Relaxed structures from a DFT study of Al on C's site in C (Fd-3m)

They can include metastable forms and reference structures, such as a clean host or a free molecule. Learned potentials proposed many of the starting structures, and made any amorphous part.

A periodic cell (AlC215, net moment 1 μB), relaxed in HSE06:
216
Lattice="0 0 10.6793 0 -10.6793 0 10.6793 0 0" pbc="T T T"
C 0.445 -10.235 0.442
C 4.009 -10.239 0.441
C 7.566 -10.233 0.444
C 2.227 -8.479 0.42
C 5.792 -8.458 0.441
C 9.347 -8.452 0.447
C 0.449 -6.671 0.441
C 4.039 -6.674 0.412
C 7.564 -6.674 0.442
C 2.225 -4.895 0.436
C 5.789 -4.895 0.44
C 9.32 -4.892 0.42
C 0.445 -3.081 0.412
C 4.004 -3.115 0.443
C 7.56 -3.111 0.441
C 2.225 -1.331 0.44
C 5.785 -1.335 0.443
C 9.341 -1.328 0.441
C 3.122 -9.356 1.329
C 6.678 -9.347 1.333
C 10.236 -9.344 1.336
C 1.356 -7.593 1.306
C 4.909 -7.571 1.328
C 8.455 -7.563 1.336
C 3.157 -5.806 1.293
C 6.676 -5.784 1.333
C 10.206 -5.763 1.306
C 1.314 -3.962 1.293
C 4.898 -4.004 1.332
C 8.443 -3.997 1.329
C 3.116 -2.221 1.332
C 6.673 -2.222 1.332
C 10.227 -2.211 1.328
C 1.335 -0.443 1.333
C 4.898 -0.446 1.332
C 8.452 -0.442 1.333
C 2.38 -6.801 2.098
C 0.319 -4.739 2.098
C 2.227 -10.237 2.223
C 5.793 -10.242 2.224
C 9.342 -10.235 2.225
C 0.449 -8.458 2.229
C 4.039 -8.487 2.225
C 7.564 -8.457 2.225
C 5.79 -6.678 2.221
C 9.341 -6.671 2.229
C 4.017 -4.9 2.218
C 7.562 -4.893 2.223
C 2.219 -3.102 2.218
C 5.787 -3.112 2.223
C 9.312 -3.081 2.225
C 0.442 -1.329 2.221
C 4.007 -1.332 2.223
C 7.557 -1.327 2.224
C 4.912 -9.361 3.112
C 8.442 -9.357 3.118
C 1.336 -9.348 3.116
C 3.157 -7.606 3.093
C 6.676 -7.567 3.115
C 10.206 -7.593 3.136
Al 1.319 -5.801 3.098
C 4.901 -5.786 3.113
C 8.451 -5.783 3.116
C 3.136 -3.983 3.112
C 6.675 -4.003 3.114
C 10.193 -3.962 3.093
C 1.333 -2.218 3.113
C 4.905 -2.214 3.112
C 8.438 -2.208 3.112
C 3.117 -0.445 3.114
C 6.674 -0.446 3.113
C 10.232 -0.443 3.115
C 0.443 -10.237 4.007
C 4.009 -10.238 4.005
C 7.558 -10.24 4.005
C 2.225 -8.463 4.005
C 5.789 -8.459 4.004
C 9.32 -8.479 4.007
C 4.017 -6.681 3.999
C 7.562 -6.676 4.007
C 5.789 -4.894 4.005
C 9.336 -4.895 4.005
C 0.438 -3.102 3.999
C 4.031 -3.088 4.01
C 7.561 -3.111 4.005
C 2.225 -1.331 4.005
C 5.789 -1.331 4.005
C 9.339 -1.331 4.004
C 0.319 -6.801 4.16
C 2.387 -4.732 4.167
C 10.229 -9.356 4.902
C 3.115 -9.348 4.895
C 6.674 -9.347 4.897
C 1.314 -7.606 4.937
C 4.898 -7.567 4.895
C 8.443 -7.57 4.902
C 3.136 -5.787 4.916
C 6.675 -5.785 4.896
C 10.193 -5.806 4.937
C 1.332 -3.983 4.916
C 4.904 -4.002 4.898
C 8.451 -4.004 4.895
C 3.118 -2.216 4.898
C 6.675 -2.223 4.896
C 10.232 -2.221 4.895
C 1.334 -0.445 4.896
C 4.896 -0.445 4.896
C 8.451 -0.446 4.897
C 2.225 -10.238 5.788
C 5.784 -10.235 5.785
C 9.341 -10.239 5.788
C 0.445 -8.487 5.818
C 4.004 -8.456 5.784
C 7.56 -8.458 5.788
C 2.219 -6.681 5.797
C 5.787 -6.677 5.787
C 9.312 -6.674 5.818
C 0.438 -4.9 5.797
C 4.031 -4.889 5.811
C 7.561 -4.895 5.788
C 2.23 -3.088 5.811
C 5.789 -3.111 5.788
C 9.343 -3.115 5.784
C 0.443 -1.332 5.787
C 4.008 -1.33 5.788
C 7.564 -1.335 5.785
C 1.332 -9.361 6.692
C 4.895 -9.346 6.674
C 8.452 -9.346 6.677
C 3.116 -7.567 6.678
C 6.673 -7.567 6.678
C 10.227 -7.571 6.688
C 1.333 -5.786 6.681
C 4.905 -5.787 6.685
C 8.438 -5.787 6.692
C 3.118 -4.002 6.683
C 6.675 -4.004 6.676
C 10.232 -4.004 6.678
C 1.332 -2.214 6.685
C 4.896 -2.224 6.675
C 8.453 -2.225 6.674
C 3.116 -0.445 6.676
C 6.674 -0.445 6.675
C 10.232 -0.446 6.678
C 0.445 -10.242 7.572
C 4.006 -10.235 7.564
C 7.564 -10.235 7.566
C 2.225 -8.459 7.568
C 5.785 -8.456 7.564
C 9.341 -8.458 7.571
C 0.442 -6.678 7.57
C 4.007 -6.677 7.567
C 7.557 -6.675 7.572
C 2.225 -4.894 7.568
C 5.789 -4.894 7.569
C 9.339 -4.895 7.568
C 0.443 -3.112 7.567
C 4.008 -3.111 7.569
C 7.564 -3.114 7.564
C 2.226 -1.331 7.569
C 5.785 -1.334 7.565
C 9.343 -1.335 7.564
C 3.117 -9.347 8.453
C 6.675 -9.345 8.455
C 10.233 -9.347 8.457
C 1.335 -7.567 8.456
C 4.898 -7.567 8.453
C 8.452 -7.566 8.457
C 3.117 -5.785 8.454
C 6.674 -5.786 8.453
C 10.232 -5.784 8.456
C 1.334 -4.003 8.454
C 4.896 -4.004 8.454
C 8.451 -4.002 8.453
C 3.116 -2.223 8.454
C 6.674 -2.224 8.454
C 10.232 -2.222 8.453
C 1.334 -0.446 8.453
C 4.895 -0.445 8.454
C 8.453 -0.445 8.455
C 2.226 -10.24 9.338
C 5.786 -10.235 9.343
C 9.344 -10.233 9.345
C 0.445 -8.457 9.344
C 4.009 -8.458 9.339
C 7.566 -8.455 9.345
C 2.227 -6.676 9.342
C 5.793 -6.675 9.337
C 9.342 -6.674 9.344
C 0.443 -4.893 9.342
C 4.009 -4.895 9.341
C 7.558 -4.894 9.338
C 2.225 -3.111 9.341
C 5.784 -3.114 9.344
C 9.341 -3.111 9.339
C 0.445 -1.327 9.337
C 4.006 -1.335 9.344
C 7.564 -1.334 9.343
C 1.338 -9.357 10.222
C 4.898 -9.346 10.232
C 8.456 -9.343 10.235
C 3.122 -7.57 10.223
C 6.678 -7.566 10.232
C 10.236 -7.563 10.235
C 1.336 -5.783 10.23
C 4.912 -5.787 10.217
C 8.442 -5.782 10.222
C 3.115 -4.004 10.231
C 6.674 -4.002 10.231
C 10.229 -3.997 10.223
C 1.332 -2.208 10.217
C 4.895 -2.225 10.233
C 8.452 -2.222 10.232
C 3.117 -0.446 10.231
C 6.675 -0.445 10.233
C 10.233 -0.442 10.232

The perfect supercell (C216), relaxed in HSE06:
216
Lattice="0 0 10.6793 0 -10.6793 0 10.6793 0 0" pbc="T T T"
C 0.445 -10.234 0.445
C 4.005 -10.234 0.445
C 7.565 -10.234 0.445
C 2.225 -8.454 0.445
C 5.785 -8.454 0.445
C 9.344 -8.454 0.445
C 0.445 -6.675 0.445
C 4.005 -6.675 0.445
C 7.565 -6.675 0.445
C 2.225 -4.895 0.445
C 5.785 -4.895 0.445
C 9.344 -4.895 0.445
C 0.445 -3.115 0.445
C 4.005 -3.115 0.445
C 7.565 -3.115 0.445
C 2.225 -1.335 0.445
C 5.785 -1.335 0.445
C 9.344 -1.335 0.445
C 3.115 -9.344 1.335
C 6.675 -9.344 1.335
C 10.234 -9.344 1.335
C 1.335 -7.565 1.335
C 4.895 -7.565 1.335
C 8.454 -7.565 1.335
C 3.115 -5.785 1.335
C 6.675 -5.785 1.335
C 10.234 -5.785 1.335
C 1.335 -4.005 1.335
C 4.895 -4.005 1.335
C 8.454 -4.005 1.335
C 3.115 -2.225 1.335
C 6.675 -2.225 1.335
C 10.234 -2.225 1.335
C 1.335 -0.445 1.335
C 4.895 -0.445 1.335
C 8.454 -0.445 1.335
C 2.225 -10.234 2.225
C 5.785 -10.234 2.225
C 9.344 -10.234 2.225
C 0.445 -8.454 2.225
C 4.005 -8.454 2.225
C 7.565 -8.454 2.225
C 2.225 -6.675 2.225
C 5.785 -6.675 2.225
C 9.344 -6.675 2.225
C 0.445 -4.895 2.225
C 4.005 -4.895 2.225
C 7.565 -4.895 2.225
C 2.225 -3.115 2.225
C 5.785 -3.115 2.225
C 9.344 -3.115 2.225
C 0.445 -1.335 2.225
C 4.005 -1.335 2.225
C 7.565 -1.335 2.225
C 1.335 -9.344 3.115
C 4.895 -9.344 3.115
C 8.454 -9.344 3.115
C 3.115 -7.565 3.115
C 6.675 -7.565 3.115
C 10.234 -7.565 3.115
C 1.335 -5.785 3.115
C 4.895 -5.785 3.115
C 8.454 -5.785 3.115
C 3.115 -4.005 3.115
C 6.675 -4.005 3.115
C 10.234 -4.005 3.115
C 1.335 -2.225 3.115
C 4.895 -2.225 3.115
C 8.454 -2.225 3.115
C 3.115 -0.445 3.115
C 6.675 -0.445 3.115
C 10.234 -0.445 3.115
C 0.445 -10.234 4.005
C 4.005 -10.234 4.005
C 7.565 -10.234 4.005
C 2.225 -8.454 4.005
C 5.785 -8.454 4.005
C 9.344 -8.454 4.005
C 0.445 -6.675 4.005
C 4.005 -6.675 4.005
C 7.565 -6.675 4.005
C 2.225 -4.895 4.005
C 5.785 -4.895 4.005
C 9.344 -4.895 4.005
C 0.445 -3.115 4.005
C 4.005 -3.115 4.005
C 7.565 -3.115 4.005
C 2.225 -1.335 4.005
C 5.785 -1.335 4.005
C 9.344 -1.335 4.005
C 3.115 -9.344 4.895
C 6.675 -9.344 4.895
C 10.234 -9.344 4.895
C 1.335 -7.565 4.895
C 4.895 -7.565 4.895
C 8.454 -7.565 4.895
C 3.115 -5.785 4.895
C 6.675 -5.785 4.895
C 10.234 -5.785 4.895
C 1.335 -4.005 4.895
C 4.895 -4.005 4.895
C 8.454 -4.005 4.895
C 3.115 -2.225 4.895
C 6.675 -2.225 4.895
C 10.234 -2.225 4.895
C 1.335 -0.445 4.895
C 4.895 -0.445 4.895
C 8.454 -0.445 4.895
C 2.225 -10.234 5.785
C 5.785 -10.234 5.785
C 9.344 -10.234 5.785
C 0.445 -8.454 5.785
C 4.005 -8.454 5.785
C 7.565 -8.454 5.785
C 2.225 -6.675 5.785
C 5.785 -6.675 5.785
C 9.344 -6.675 5.785
C 0.445 -4.895 5.785
C 4.005 -4.895 5.785
C 7.565 -4.895 5.785
C 2.225 -3.115 5.785
C 5.785 -3.115 5.785
C 9.344 -3.115 5.785
C 0.445 -1.335 5.785
C 4.005 -1.335 5.785
C 7.565 -1.335 5.785
C 1.335 -9.344 6.675
C 4.895 -9.344 6.675
C 8.454 -9.344 6.675
C 3.115 -7.565 6.675
C 6.675 -7.565 6.675
C 10.234 -7.565 6.675
C 1.335 -5.785 6.675
C 4.895 -5.785 6.675
C 8.454 -5.785 6.675
C 3.115 -4.005 6.675
C 6.675 -4.005 6.675
C 10.234 -4.005 6.675
C 1.335 -2.225 6.675
C 4.895 -2.225 6.675
C 8.454 -2.225 6.675
C 3.115 -0.445 6.675
C 6.675 -0.445 6.675
C 10.234 -0.445 6.675
C 0.445 -10.234 7.565
C 4.005 -10.234 7.565
C 7.565 -10.234 7.565
C 2.225 -8.454 7.565
C 5.785 -8.454 7.565
C 9.344 -8.454 7.565
C 0.445 -6.675 7.565
C 4.005 -6.675 7.565
C 7.565 -6.675 7.565
C 2.225 -4.895 7.565
C 5.785 -4.895 7.565
C 9.344 -4.895 7.565
C 0.445 -3.115 7.565
C 4.005 -3.115 7.565
C 7.565 -3.115 7.565
C 2.225 -1.335 7.565
C 5.785 -1.335 7.565
C 9.344 -1.335 7.565
C 3.115 -9.344 8.454
C 6.675 -9.344 8.454
C 10.234 -9.344 8.454
C 1.335 -7.565 8.454
C 4.895 -7.565 8.454
C 8.454 -7.565 8.454
C 3.115 -5.785 8.454
C 6.675 -5.785 8.454
C 10.234 -5.785 8.454
C 1.335 -4.005 8.454
C 4.895 -4.005 8.454
C 8.454 -4.005 8.454
C 3.115 -2.225 8.454
C 6.675 -2.225 8.454
C 10.234 -2.225 8.454
C 1.335 -0.445 8.454
C 4.895 -0.445 8.454
C 8.454 -0.445 8.454
C 2.225 -10.234 9.344
C 5.785 -10.234 9.344
C 9.344 -10.234 9.344
C 0.445 -8.454 9.344
C 4.005 -8.454 9.344
C 7.565 -8.454 9.344
C 2.225 -6.675 9.344
C 5.785 -6.675 9.344
C 9.344 -6.675 9.344
C 0.445 -4.895 9.344
C 4.005 -4.895 9.344
C 7.565 -4.895 9.344
C 2.225 -3.115 9.344
C 5.785 -3.115 9.344
C 9.344 -3.115 9.344
C 0.445 -1.335 9.344
C 4.005 -1.335 9.344
C 7.565 -1.335 9.344
C 1.335 -9.344 10.234
C 4.895 -9.344 10.234
C 8.454 -9.344 10.234
C 3.115 -7.565 10.234
C 6.675 -7.565 10.234
C 10.234 -7.565 10.234
C 1.335 -5.785 10.234
C 4.895 -5.785 10.234
C 8.454 -5.785 10.234
C 3.115 -4.005 10.234
C 6.675 -4.005 10.234
C 10.234 -4.005 10.234
C 1.335 -2.225 10.234
C 4.895 -2.225 10.234
C 8.454 -2.225 10.234
C 3.115 -0.445 10.234
C 6.675 -0.445 10.234
C 10.234 -0.445 10.234

A periodic cell (AlC215, charge +1, net moment 2 μB), relaxed in HSE06:
216
Lattice="0 0 10.6793 0 -10.6793 0 10.6793 0 0" pbc="T T T"
C 4.141 -6.811 0.308
C 2.061 -4.731 0.307
C 0.443 -10.235 0.444
C 4.008 -10.238 0.441
C 7.572 -10.242 0.444
C 2.232 -8.463 0.441
C 5.817 -8.487 0.442
C 9.342 -8.457 0.444
C 0.432 -6.673 0.446
C 7.568 -6.678 0.441
C 5.793 -4.902 0.441
C 9.338 -4.892 0.443
C 0.41 -3.079 0.44
C 4.003 -3.102 0.446
C 7.566 -3.112 0.444
C 2.223 -1.329 0.443
C 5.787 -1.333 0.444
C 9.338 -1.328 0.444
C 6.691 -9.361 1.331
C 10.223 -9.354 1.334
C 3.116 -9.35 1.333
C 1.311 -7.587 1.339
C 4.938 -7.608 1.31
C 8.454 -7.567 1.334
Al 3.128 -5.798 1.321
C 6.68 -5.786 1.333
C 10.226 -5.783 1.336
C 1.298 -3.968 1.329
C 4.917 -3.981 1.339
C 8.453 -4.002 1.335
C 3.114 -2.217 1.336
C 6.685 -2.214 1.334
C 10.219 -2.209 1.336
C 1.332 -0.443 1.335
C 4.897 -0.445 1.334
C 8.455 -0.445 1.334
C 2.224 -10.236 2.226
C 5.789 -10.237 2.224
C 9.339 -10.239 2.227
C 0.417 -8.48 2.233
C 4.008 -8.463 2.217
C 7.567 -8.459 2.224
C 5.793 -6.678 2.217
C 9.338 -6.676 2.227
C 0.427 -4.892 2.227
C 7.566 -4.894 2.226
C 2.223 -3.097 2.227
C 5.81 -3.087 2.233
C 9.339 -3.11 2.226
C 0.44 -1.329 2.226
C 4.006 -1.329 2.227
C 7.569 -1.329 2.227
C 2.061 -6.812 2.389
C 4.142 -4.731 2.389
C 1.33 -9.353 3.119
C 4.896 -9.347 3.115
C 8.453 -9.346 3.116
C 3.111 -7.587 3.138
C 6.677 -7.566 3.115
C 10.222 -7.568 3.121
C 4.917 -5.781 3.138
C 8.453 -5.784 3.117
C 6.683 -4 3.119
C 10.228 -4.001 3.118
C 1.331 -2.218 3.118
C 4.898 -2.213 3.121
C 8.454 -2.222 3.117
C 3.114 -0.443 3.117
C 6.676 -0.443 3.116
C 10.231 -0.444 3.117
C 1.299 -5.79 3.151
C 3.12 -3.968 3.151
C 0.44 -10.238 4.01
C 4.005 -10.235 4.007
C 7.564 -10.234 4.006
C 2.216 -8.48 4.032
C 5.784 -8.454 4.003
C 9.337 -8.458 4.01
C 0.41 -6.679 4.04
C 4.003 -6.673 4.017
C 7.566 -6.675 4.007
C 2.223 -4.892 4.022
C 5.81 -4.886 4.032
C 9.339 -4.893 4.009
C 0.443 -3.113 4.007
C 4.009 -3.079 4.04
C 7.569 -3.11 4.01
C 2.223 -1.329 4.009
C 5.789 -1.328 4.01
C 9.343 -1.334 4.007
C 3.116 -9.354 4.905
C 6.675 -9.345 4.894
C 10.232 -9.345 4.897
C 1.328 -7.568 4.906
C 4.896 -7.566 4.897
C 8.452 -7.566 4.897
C 3.114 -5.783 4.903
C 6.685 -5.785 4.905
C 10.219 -5.783 4.91
C 1.331 -4.001 4.901
C 4.898 -3.998 4.906
C 8.454 -4.002 4.898
C 3.113 -2.209 4.91
C 6.675 -2.223 4.897
C 10.233 -2.223 4.896
C 1.332 -0.444 4.898
C 4.896 -0.443 4.897
C 8.454 -0.444 4.896
C 2.223 -10.239 5.79
C 5.786 -10.234 5.784
C 9.343 -10.235 5.786
C 0.44 -8.458 5.792
C 4.005 -8.457 5.787
C 7.564 -8.456 5.784
C 2.223 -6.676 5.791
C 5.787 -6.675 5.787
C 9.338 -6.675 5.791
C 0.44 -4.893 5.79
C 4.006 -4.892 5.791
C 7.569 -4.893 5.79
C 2.223 -3.11 5.79
C 5.789 -3.11 5.792
C 9.343 -3.113 5.785
C 0.443 -1.334 5.785
C 4.006 -1.328 5.791
C 7.565 -1.333 5.786
C 1.333 -9.346 6.676
C 4.897 -9.348 6.672
C 8.455 -9.345 6.674
C 3.115 -7.567 6.675
C 6.678 -7.567 6.672
C 10.232 -7.566 6.677
C 1.332 -5.784 6.676
C 4.897 -5.785 6.675
C 8.455 -5.785 6.674
C 3.114 -4.002 6.676
C 6.676 -4.003 6.676
C 10.231 -4.002 6.675
C 1.332 -2.222 6.675
C 4.896 -2.222 6.677
C 8.454 -2.224 6.675
C 3.116 -0.445 6.674
C 6.676 -0.445 6.674
C 10.233 -0.444 6.675
C 0.444 -10.234 7.565
C 4.006 -10.242 7.557
C 7.566 -10.236 7.563
C 2.226 -8.459 7.562
C 5.789 -8.459 7.558
C 9.345 -8.456 7.565
C 0.443 -6.675 7.563
C 4.008 -6.678 7.56
C 7.572 -6.676 7.557
C 2.224 -4.894 7.562
C 5.789 -4.895 7.562
C 9.339 -4.893 7.56
C 0.44 -3.11 7.56
C 4.005 -3.112 7.563
C 7.564 -3.114 7.565
C 2.223 -1.329 7.56
C 5.786 -1.336 7.565
C 9.343 -1.333 7.564
C 3.118 -9.361 8.438
C 4.903 -7.573 8.44
C 3.116 -5.786 8.449
C 6.691 -5.788 8.438
C 10.224 -5.785 8.444
C 1.33 -4 8.446
C 3.116 -2.214 8.444
C 6.678 -9.347 8.451
C 10.235 -9.345 8.454
C 1.335 -7.566 8.452
C 8.457 -7.567 8.451
C 4.896 -4.005 8.452
C 8.453 -4.003 8.452
C 6.675 -2.225 8.454
C 10.232 -2.223 8.454
C 1.333 -0.443 8.452
C 4.897 -0.448 8.451
C 8.455 -0.445 8.453
C 2.226 -10.237 9.34
C 5.789 -10.241 9.34
C 9.345 -10.234 9.343
C 0.446 -8.454 9.345
C 4.008 -8.487 9.311
C 7.571 -8.459 9.34
C 2.232 -6.678 9.336
C 5.817 -6.678 9.312
C 9.342 -6.675 9.341
C 0.417 -4.886 9.319
C 4.008 -4.902 9.336
C 7.567 -4.895 9.34
C 2.216 -3.087 9.319
C 5.784 -3.116 9.345
C 9.337 -3.11 9.34
C 0.44 -1.328 9.34
C 4.005 -1.333 9.341
C 7.564 -1.336 9.343
C 4.903 -9.358 10.226
C 1.335 -9.347 10.233
C 8.457 -9.348 10.232
C 3.14 -7.608 10.191
C 6.689 -7.573 10.226
C 10.232 -7.566 10.233
C 1.311 -5.781 10.212
C 4.938 -5.81 10.191
C 8.454 -5.785 10.232
C 3.111 -3.981 10.212
C 6.677 -4.005 10.233
C 10.222 -3.998 10.231
C 1.328 -2.213 10.231
C 4.896 -2.222 10.233
C 8.452 -2.222 10.233
C 3.115 -0.445 10.232
C 6.678 -0.448 10.232
C 10.232 -0.443 10.233

A periodic cell (AlC215, charge -1), relaxed in HSE06:
216
Lattice="0 0 10.6793 0 -10.6793 0 10.6793 0 0" pbc="T T T"
C 0.445 -10.237 0.441
C 4.008 -10.239 0.442
C 7.565 -10.234 0.444
C 2.223 -8.484 0.416
C 5.789 -8.458 0.442
C 9.346 -8.454 0.445
C 0.446 -6.674 0.438
C 4.034 -6.672 0.416
C 7.562 -6.675 0.441
C 2.224 -4.896 0.438
C 5.787 -4.894 0.441
C 9.316 -4.897 0.416
C 0.448 -3.086 0.416
C 4.004 -3.116 0.445
C 7.56 -3.112 0.442
C 2.225 -1.332 0.441
C 5.784 -1.336 0.444
C 9.342 -1.33 0.442
C 3.121 -9.355 1.329
C 6.676 -9.347 1.333
C 10.235 -9.346 1.335
C 1.357 -7.599 1.3
C 4.906 -7.57 1.329
C 8.453 -7.564 1.335
C 3.15 -5.807 1.3
C 6.675 -5.785 1.333
C 10.2 -5.763 1.3
C 1.313 -3.97 1.3
C 4.896 -4.005 1.335
C 8.444 -3.999 1.329
C 3.115 -2.223 1.335
C 6.673 -2.223 1.333
C 10.229 -2.214 1.329
C 1.335 -0.445 1.333
C 4.897 -0.447 1.333
C 8.452 -0.444 1.333
C 2.359 -6.809 2.09
C 0.311 -4.761 2.09
C 2.227 -10.237 2.223
C 5.792 -10.241 2.225
C 9.341 -10.237 2.224
C 0.446 -8.461 2.225
C 4.034 -8.484 2.227
C 7.562 -8.458 2.224
C 5.788 -6.676 2.223
C 9.338 -6.674 2.225
C 4.011 -4.896 2.225
C 7.562 -4.893 2.223
C 2.224 -3.109 2.225
C 5.787 -3.111 2.224
C 9.316 -3.086 2.227
C 0.444 -1.332 2.223
C 4.008 -1.332 2.224
C 7.558 -1.328 2.225
C 4.91 -9.36 3.112
C 8.44 -9.36 3.117
C 1.335 -9.348 3.114
C 3.15 -7.599 3.093
C 6.675 -7.566 3.114
C 10.2 -7.599 3.136
Al 1.335 -5.785 3.114
C 4.898 -5.785 3.114
C 8.451 -5.785 3.114
C 3.15 -3.97 3.136
C 6.675 -4.003 3.114
C 10.2 -3.97 3.093
C 1.335 -2.221 3.114
C 4.91 -2.21 3.117
C 8.44 -2.21 3.112
C 3.117 -0.445 3.114
C 6.675 -0.445 3.114
C 10.233 -0.445 3.114
C 0.444 -10.237 4.006
C 4.008 -10.237 4.005
C 7.558 -10.241 4.004
C 2.224 -8.461 4.003
C 5.787 -8.458 4.005
C 9.316 -8.484 4.002
C 4.011 -6.674 4.003
C 7.562 -6.676 4.006
C 5.788 -4.893 4.006
C 9.338 -4.896 4.003
C 0.446 -3.109 4.003
C 4.034 -3.086 4.002
C 7.562 -3.111 4.005
C 2.227 -1.332 4.006
C 5.792 -1.328 4.004
C 9.341 -1.332 4.005
C 0.311 -6.809 4.139
C 2.359 -4.761 4.139
C 10.229 -9.355 4.9
C 3.115 -9.346 4.894
C 6.673 -9.347 4.896
C 1.313 -7.599 4.929
C 4.896 -7.564 4.894
C 8.444 -7.57 4.9
C 3.15 -5.763 4.929
C 6.675 -5.785 4.896
C 10.2 -5.807 4.929
C 1.357 -3.97 4.929
C 4.906 -3.999 4.9
C 8.453 -4.005 4.894
C 3.121 -2.214 4.9
C 6.676 -2.223 4.896
C 10.235 -2.223 4.894
C 1.335 -0.445 4.896
C 4.897 -0.444 4.896
C 8.452 -0.447 4.896
C 2.225 -10.237 5.788
C 5.784 -10.234 5.785
C 9.342 -10.239 5.787
C 0.448 -8.484 5.813
C 4.004 -8.454 5.783
C 7.56 -8.458 5.787
C 2.224 -6.674 5.791
C 5.787 -6.675 5.788
C 9.316 -6.672 5.813
C 0.446 -4.896 5.791
C 4.034 -4.897 5.813
C 7.562 -4.894 5.788
C 2.223 -3.086 5.813
C 5.789 -3.112 5.787
C 9.346 -3.116 5.783
C 0.445 -1.332 5.788
C 4.008 -1.33 5.787
C 7.565 -1.336 5.785
C 1.332 -9.36 6.689
C 4.895 -9.344 6.674
C 8.453 -9.346 6.676
C 3.115 -7.564 6.676
C 6.673 -7.566 6.677
C 10.229 -7.57 6.685
C 1.335 -5.785 6.678
C 4.91 -5.782 6.689
C 8.44 -5.788 6.689
C 3.121 -3.999 6.685
C 6.676 -4.003 6.677
C 10.235 -4.005 6.676
C 1.338 -2.21 6.689
C 4.897 -2.223 6.676
C 8.455 -2.225 6.674
C 3.117 -0.444 6.677
C 6.675 -0.445 6.675
C 10.233 -0.447 6.677
C 0.445 -10.241 7.571
C 4.006 -10.234 7.564
C 7.564 -10.235 7.565
C 2.225 -8.458 7.567
C 5.784 -8.455 7.564
C 9.342 -8.458 7.569
C 0.444 -6.676 7.567
C 4.008 -6.675 7.567
C 7.558 -6.675 7.571
C 2.227 -4.893 7.567
C 5.792 -4.895 7.571
C 9.341 -4.894 7.567
C 0.445 -3.111 7.567
C 4.008 -3.112 7.569
C 7.565 -3.114 7.564
C 2.225 -1.328 7.571
C 5.786 -1.334 7.565
C 9.344 -1.336 7.564
C 3.117 -9.347 8.453
C 6.675 -9.345 8.454
C 10.233 -9.347 8.456
C 1.335 -7.566 8.454
C 4.897 -7.566 8.453
C 8.452 -7.566 8.456
C 3.117 -5.785 8.454
C 6.675 -5.785 8.454
C 10.233 -5.785 8.454
C 1.335 -4.003 8.454
C 4.897 -4.003 8.456
C 8.452 -4.003 8.453
C 3.117 -2.223 8.456
C 6.675 -2.224 8.454
C 10.233 -2.223 8.453
C 1.335 -0.445 8.454
C 4.896 -0.445 8.454
C 8.454 -0.445 8.454
C 2.225 -10.241 9.337
C 5.786 -10.235 9.343
C 9.344 -10.234 9.345
C 0.445 -8.458 9.341
C 4.008 -8.458 9.339
C 7.565 -8.455 9.345
C 2.227 -6.676 9.341
C 5.792 -6.675 9.337
C 9.341 -6.675 9.341
C 0.444 -4.893 9.341
C 4.008 -4.894 9.341
C 7.558 -4.895 9.337
C 2.225 -3.111 9.341
C 5.784 -3.114 9.345
C 9.342 -3.112 9.339
C 0.445 -1.328 9.337
C 4.006 -1.336 9.345
C 7.564 -1.334 9.343
C 1.338 -9.36 10.219
C 4.897 -9.346 10.232
C 8.455 -9.344 10.234
C 3.121 -7.57 10.223
C 6.676 -7.566 10.232
C 10.235 -7.564 10.232
C 1.335 -5.785 10.23
C 4.91 -5.788 10.219
C 8.44 -5.782 10.219
C 3.115 -4.005 10.232
C 6.673 -4.003 10.232
C 10.229 -3.999 10.223
C 1.332 -2.21 10.219
C 4.895 -2.225 10.234
C 8.453 -2.223 10.232
C 3.117 -0.447 10.232
C 6.675 -0.445 10.233
C 10.233 -0.444 10.232
